Relaxed structures: C2/m Hf2Te(001) on I4/mmm Sr3Ti2O7(001)

2 cells of Hf2Te(001) on 4 of Sr3Ti2O7(001), with [010] along [010]; the film is strained by +4.3% and +2.8% in the plane and −2.8% along its normal. The learned potential PET-MAD placed the film on the substrate, for up to three pairs of terminations. DFT then relaxed up to 6 Å on each side of the interface, with the rest of the substrate held and the rest of the film rigid, and the same atoms of each slab alone.

The interface (32 Hf, 56 O, 24 Sr, 16 Te and 16 Ti atoms), relaxed in r2SCAN+rVV10:
144
Lattice="3.896 0 0 0 15.5841 0 0 0 51.2" pbc="T T F"
O 3.892 3.893 6.684
O 3.892 7.789 6.684
O 3.892 11.685 6.684
O 3.892 15.581 6.684
Sr 1.956 1.952 6.884
Sr 1.956 5.848 6.884
Sr 1.956 9.744 6.884
Sr 1.956 13.64 6.884
Ti 0.005 0.002 8.593
O 3.895 1.946 8.633
Ti 0.005 3.898 8.593
O 1.947 3.894 8.632
O 3.895 5.842 8.633
Ti 0.005 7.794 8.593
O 1.947 7.79 8.632
O 3.895 9.738 8.633
Ti 0.005 11.69 8.593
O 1.947 11.686 8.632
O 3.895 13.634 8.633
O 1.947 15.582 8.632
Sr 1.953 1.949 10.615
O 3.894 3.894 10.6
Sr 1.953 5.845 10.615
O 3.894 7.79 10.6
Sr 1.953 9.741 10.615
O 3.894 11.686 10.6
Sr 1.953 13.637 10.615
O 3.894 15.582 10.6
O 1.948 0 12.54
O 0 1.948 12.54
O 1.948 3.896 12.54
O 0 5.844 12.54
O 1.948 7.792 12.54
O 0 9.74 12.54
O 1.948 11.688 12.54
O 0 13.636 12.54
Ti 0 0 12.569
Ti 0 3.896 12.569
Ti 0 7.792 12.569
Ti 0 11.688 12.569
Sr 1.948 1.948 14.338
Sr 1.948 5.844 14.338
Sr 1.948 9.74 14.338
Sr 1.948 13.636 14.338
O 0 0 14.526
O 0 3.896 14.526
O 0 7.792 14.526
O 0 11.688 14.526
O 1.948 1.948 16.813
O 1.948 5.844 16.813
O 1.948 9.74 16.813
O 1.948 13.636 16.813
Sr 0 0 17.001
Sr 0 3.896 17.001
Sr 0 7.792 17.001
Sr 0 11.688 17.001
O 1.948 0 18.799
O 0 1.948 18.799
Ti 1.948 1.948 18.77
O 1.948 3.896 18.799
O 0 5.844 18.799
Ti 1.948 5.844 18.77
O 1.948 7.792 18.799
O 0 9.74 18.799
Ti 1.948 9.74 18.77
O 1.948 11.688 18.799
O 0 13.636 18.799
Ti 1.948 13.636 18.77
Sr 0 0.086 20.741
Sr 0 3.8 20.725
Sr 0.001 7.895 20.741
Sr 0 11.594 20.743
O 1.948 1.909 20.768
O 1.949 5.844 20.804
O 1.948 9.777 20.771
O 1.948 13.635 20.797
Ti 1.949 5.856 22.606
Ti 1.948 13.638 22.585
O 0.001 1.944 22.678
O 0.001 9.745 22.692
Ti 1.948 1.951 22.8
O 1.95 3.94 22.764
O 1.95 7.755 22.763
Ti 1.949 9.72 22.818
O 3.895 13.629 22.805
O 0.002 5.863 22.928
O 1.948 15.515 22.948
O 1.948 11.755 22.959
Sr 0.001 3.884 24.487
O 1.948 2.023 24.649
Sr 0.002 7.808 24.61
Sr 0.002 11.513 24.633
Sr 0 0.235 24.69
O 1.948 9.619 24.66
O 1.957 5.873 25.34
O 0.025 13.671 25.741
Hf 1.96 5.75 27.306
Te 0.014 3.543 27.644
Te 1.965 11.33 27.65
Hf 0.017 13.548 27.64
Te 0.014 7.851 28.036
Te 1.965 0.146 28.085
Hf 1.963 2.791 29.73
Hf 0.016 10.53 29.712
Hf 0.014 5.409 30.055
Hf 1.964 13.229 30.115
Hf 1.963 7.723 30.285
Hf 0.016 15.552 30.318
Hf 0.016 2.365 31.947
Hf 1.964 10.157 31.947
Hf 1.964 4.843 32.224
Hf 0.015 12.635 32.224
Hf 0.015 7.499 32.636
Hf 1.963 15.291 32.636
Te 1.964 2.364 34.158
Te 0.016 10.156 34.158
Hf 0.017 4.502 34.685
Te 1.964 6.667 34.692
Hf 1.965 12.294 34.685
Te 0.016 14.459 34.692
Te 0.014 3.407 37.34
Te 1.962 11.199 37.34
Hf 1.962 5.57 37.351
Hf 0.014 13.362 37.351
Te 0.015 7.709 37.878
Te 1.963 15.501 37.878
Hf 1.963 2.573 39.399
Hf 0.015 10.365 39.399
Hf 0.016 5.234 39.809
Hf 1.964 13.027 39.809
Hf 1.964 7.717 40.089
Hf 0.016 15.509 40.089
Hf 0.015 2.44 41.703
Hf 1.963 10.232 41.703
Hf 1.963 4.907 41.96
Hf 0.015 12.699 41.96
Hf 0.017 7.488 42.411
Hf 1.964 15.28 42.411
Te 1.963 2.377 43.978
Te 0.015 10.169 43.978
Hf 0.015 4.559 44.16
Hf 1.963 12.351 44.16
Te 1.965 6.651 44.546
Te 0.017 14.443 44.546

The strained slab of C2/m Hf2Te(001) alone (32 Hf and 16 Te atoms), relaxed in r2SCAN+rVV10:
48
Lattice="3.896 0 0 0 15.5841 0 0 0 30.24" pbc="T T F"
Te 0.018 3.545 6.627
Te 1.966 11.337 6.626
Hf 1.966 5.669 6.96
Hf 0.018 13.461 6.96
Te 1.966 0.041 7.19
Te 0.018 7.833 7.19
Hf 1.966 2.738 8.76
Hf 0.018 10.53 8.76
Hf 0.018 5.355 9.171
Hf 1.966 13.146 9.171
Hf 1.966 7.76 9.428
Hf 0.018 15.551 9.428
Hf 0.019 2.466 11.053
Hf 1.967 10.258 11.053
Hf 1.966 4.944 11.33
Hf 0.018 12.736 11.33
Hf 0.018 7.6 11.742
Hf 1.966 15.392 11.742
Te 1.967 2.465 13.264
Te 0.019 10.257 13.264
Hf 0.02 4.603 13.791
Te 1.967 6.768 13.798
Hf 1.968 12.395 13.791
Te 0.019 14.56 13.798
Te 0.017 3.508 16.446
Te 1.965 11.3 16.446
Hf 1.965 5.671 16.456
Hf 0.017 13.463 16.456
Te 1.966 0.018 16.984
Te 0.018 7.81 16.984
Hf 1.966 2.674 18.505
Hf 0.018 10.466 18.505
Hf 0.019 5.335 18.915
Hf 1.967 13.128 18.915
Hf 0.019 0.026 19.195
Hf 1.967 7.818 19.195
Hf 0.018 2.541 20.809
Hf 1.966 10.333 20.809
Hf 1.966 5.008 21.066
Hf 0.018 12.8 21.066
Hf 0.019 7.589 21.517
Hf 1.967 15.381 21.517
Te 1.966 2.478 23.084
Te 0.018 10.27 23.084
Hf 0.018 4.66 23.266
Hf 1.966 12.452 23.266
Te 1.968 6.752 23.652
Te 0.02 14.544 23.652
